Relaxed point defects in GaZn2ISe3 (P1)

Each is one defect in a periodic cell, named by the atoms that it adds and removes. Nearby atoms may have rearranged, and its site needn't be the most stable one. Unless it was free, the lattice is the bulk crystal's, which may come from another functional.

Zn in place of one Ga atom (Ga7I8Se24Zn17, charge -1), relaxed in r2SCAN+rVV10:
56
Lattice="-5.6216 -3.9195 7.9954 5.6526 4.0598 7.9372 -11.1818 8.0062 -0.0453" pbc="T T T"
Se -1.207 0.083 1.945
Se -6.925 4.179 1.994
Zn -8.349 6.228 2.018
Zn -2.541 2.063 2.068
Zn -11.028 4.276 3.834
Zn -5.4 4.252 3.86
Ga -5.579 0.033 3.992
Ga 0.034 0.097 3.968
Se -4.114 2.089 4.029
Se 1.49 2.089 4.023
Ga -5.571 8.03 3.978
Se -9.642 6.22 4.09
Se -4.007 6.193 4.08
Se -6.961 0.024 6.003
Se -1.323 0.012 6.003
I -12.565 4.176 6.016
I -6.96 4.171 6.019
I -1.352 4.16 6.003
Se -6.901 7.977 5.955
Ga -2.73 1.942 6.075
Ga -8.356 1.966 6.074
Zn -8.303 9.944 6.061
I 1.513 6.109 7.932
Zn -5.478 8.332 7.893
Se -4.072 10.303 7.913
I -4.116 -1.887 7.984
Zn -5.488 0.334 7.977
Zn -11.12 0.361 7.987
Zn 0.129 0.396 8.002
Se -9.74 2.339 7.964
Se -4.12 2.321 7.961
Se 1.466 2.348 7.991
I -9.702 6.132 7.952
I -4.065 6.102 7.952
Se -12.38 4.174 9.908
Se -6.769 4.169 9.884
Se -1.163 4.156 9.907
Se -6.895 8.252 9.915
Se -1.323 0.229 9.987
Se -6.94 0.254 9.957
Zn -8.36 2.293 9.997
Zn -2.736 2.258 10.007
Zn 2.815 2.283 9.977
Zn -2.505 6.132 10.043
Zn -8.123 6.152 10.033
Zn -13.767 6.141 10.066
Zn -5.407 0.272 11.826
Zn 0.165 0.338 11.892
Ga -5.558 4.101 11.921
Se -9.697 6.164 11.971
Se -4.089 6.159 11.971
Se -4.042 2.253 12.078
Se 1.603 2.263 12.104
Se -6.921 4.087 13.941
I -1.336 0.263 14.01
Ga -8.33 6.035 14.003

Ga in place of one Zn atom (Ga9I8Se24Zn15, charge +1), relaxed in r2SCAN+rVV10:
56
Lattice="-5.6216 -3.9195 7.9954 5.6526 4.0598 7.9372 -11.1818 8.0062 -0.0453" pbc="T T T"
Se -1.186 0.093 1.94
Se -6.933 4.169 1.987
Zn -8.361 6.215 2.011
Zn -2.546 2.059 2.072
Zn -11.043 4.27 3.853
Zn -5.424 4.266 3.858
Ga -11.166 8.029 3.935
Ga -5.582 0.029 4.025
Se -4.132 2.084 4.032
Se 1.49 2.073 4.03
Se -9.631 6.197 4.101
Se -4.03 6.206 4.1
Se -6.961 0.028 6.024
Se -1.358 -0.006 6.004
Ga -2.711 1.956 6.042
I -12.573 4.173 6.024
I -6.942 4.161 6.045
I -1.349 4.178 6.004
Se -6.918 8.013 5.96
Ga -8.311 9.956 6.032
Ga -8.369 1.978 6.091
Zn 0.136 0.359 7.939
I -4.082 6.115 7.926
I 1.49 6.09 7.948
Zn -5.458 8.351 7.935
Se -4.077 10.321 7.904
I -4.126 -1.872 7.973
Zn -5.516 0.324 8.016
Zn -11.122 0.367 7.986
Se -9.749 2.344 7.977
Se -4.098 2.324 7.992
Se 1.482 2.342 7.959
I -9.731 6.117 7.956
Se -1.188 4.131 9.893
Se -12.389 4.176 9.89
Se -6.762 4.163 9.873
Se -6.899 8.244 9.919
Se -1.32 0.241 9.972
Se -6.958 0.258 9.985
Ga -2.724 2.246 10.005
Zn -8.38 2.31 10.015
Zn 2.873 2.279 9.984
Zn -13.782 6.112 10.034
Zn -8.12 6.141 10.014
Zn -2.549 6.155 10.02
Zn -5.429 0.272 11.836
Zn 0.215 0.315 11.883
Ga -11.185 4.13 11.933
Ga -5.581 4.157 11.917
Se -4.023 2.259 12.046
Se -9.696 6.164 11.961
Se -4.081 6.163 11.972
Se 1.603 2.261 12.08
Se -6.92 4.07 13.938
I -1.359 0.242 14.011
Ga -8.321 6.031 14.007

Ga in place of one Zn atom (Ga9I8Se24Zn15, charge -1), relaxed in r2SCAN+rVV10:
56
Lattice="-5.6216 -3.9195 7.9954 5.6526 4.0598 7.9372 -11.1818 8.0062 -0.0453" pbc="T T T"
Se -1.198 0.091 2.032
Se -6.92 4.19 1.998
Zn -2.544 2.092 2.09
Zn -8.363 6.221 2.053
Zn -11.053 4.238 3.888
Zn -5.387 4.226 3.864
Ga -5.596 0.087 3.976
Ga -11.179 7.999 4.048
Ga -5.579 8.033 3.964
Se -4.105 2.087 4.059
Se -9.65 6.147 4.129
Se -4.035 6.208 4.092
Se 1.489 1.932 4.177
I -1.269 4.121 5.859
Se -6.982 0.022 5.97
I -6.951 4.134 6.034
I -12.644 4.198 6.035
Se -6.861 7.938 6.027
Se -1.408 -0.023 6.082
Ga -8.403 1.955 6.052
Ga -2.672 2.037 6.113
Ga -8.322 9.828 6.106
Se -9.821 2.375 7.907
I -4.046 6.079 7.943
I 1.508 6.095 7.927
I -4.195 -1.923 7.993
Zn -11.126 0.346 7.976
Zn -5.569 0.365 7.95
Zn 0.079 0.357 8.016
Se -4.116 2.319 7.986
Se 1.5 2.301 8.031
I -9.73 6.12 7.963
Zn -5.419 8.304 7.994
Se -4.101 10.317 7.954
Se -1.099 4.194 9.843
Se -7.082 0.326 9.902
Se -12.425 4.2 9.931
Se -6.823 4.192 9.888
Se -1.318 0.256 10.017
Zn -8.458 2.336 9.959
Zn -2.487 6.139 10.033
Se -6.909 8.243 9.951
Zn 2.86 2.287 10.066
Zn -2.712 2.375 10.051
Zn -13.838 6.171 10.111
Zn -8.167 6.16 10.057
Ga -4.609 0.333 10.744
Zn 0.172 0.334 11.891
Ga -5.601 4.151 11.922
Se -4.106 6.19 11.94
Se -9.731 6.169 12.009
Se 1.56 2.282 12.137
Se -4.021 2.437 12.147
I -1.4 0.173 14.033
Se -6.963 4.088 13.95
Ga -8.353 6.025 14.049
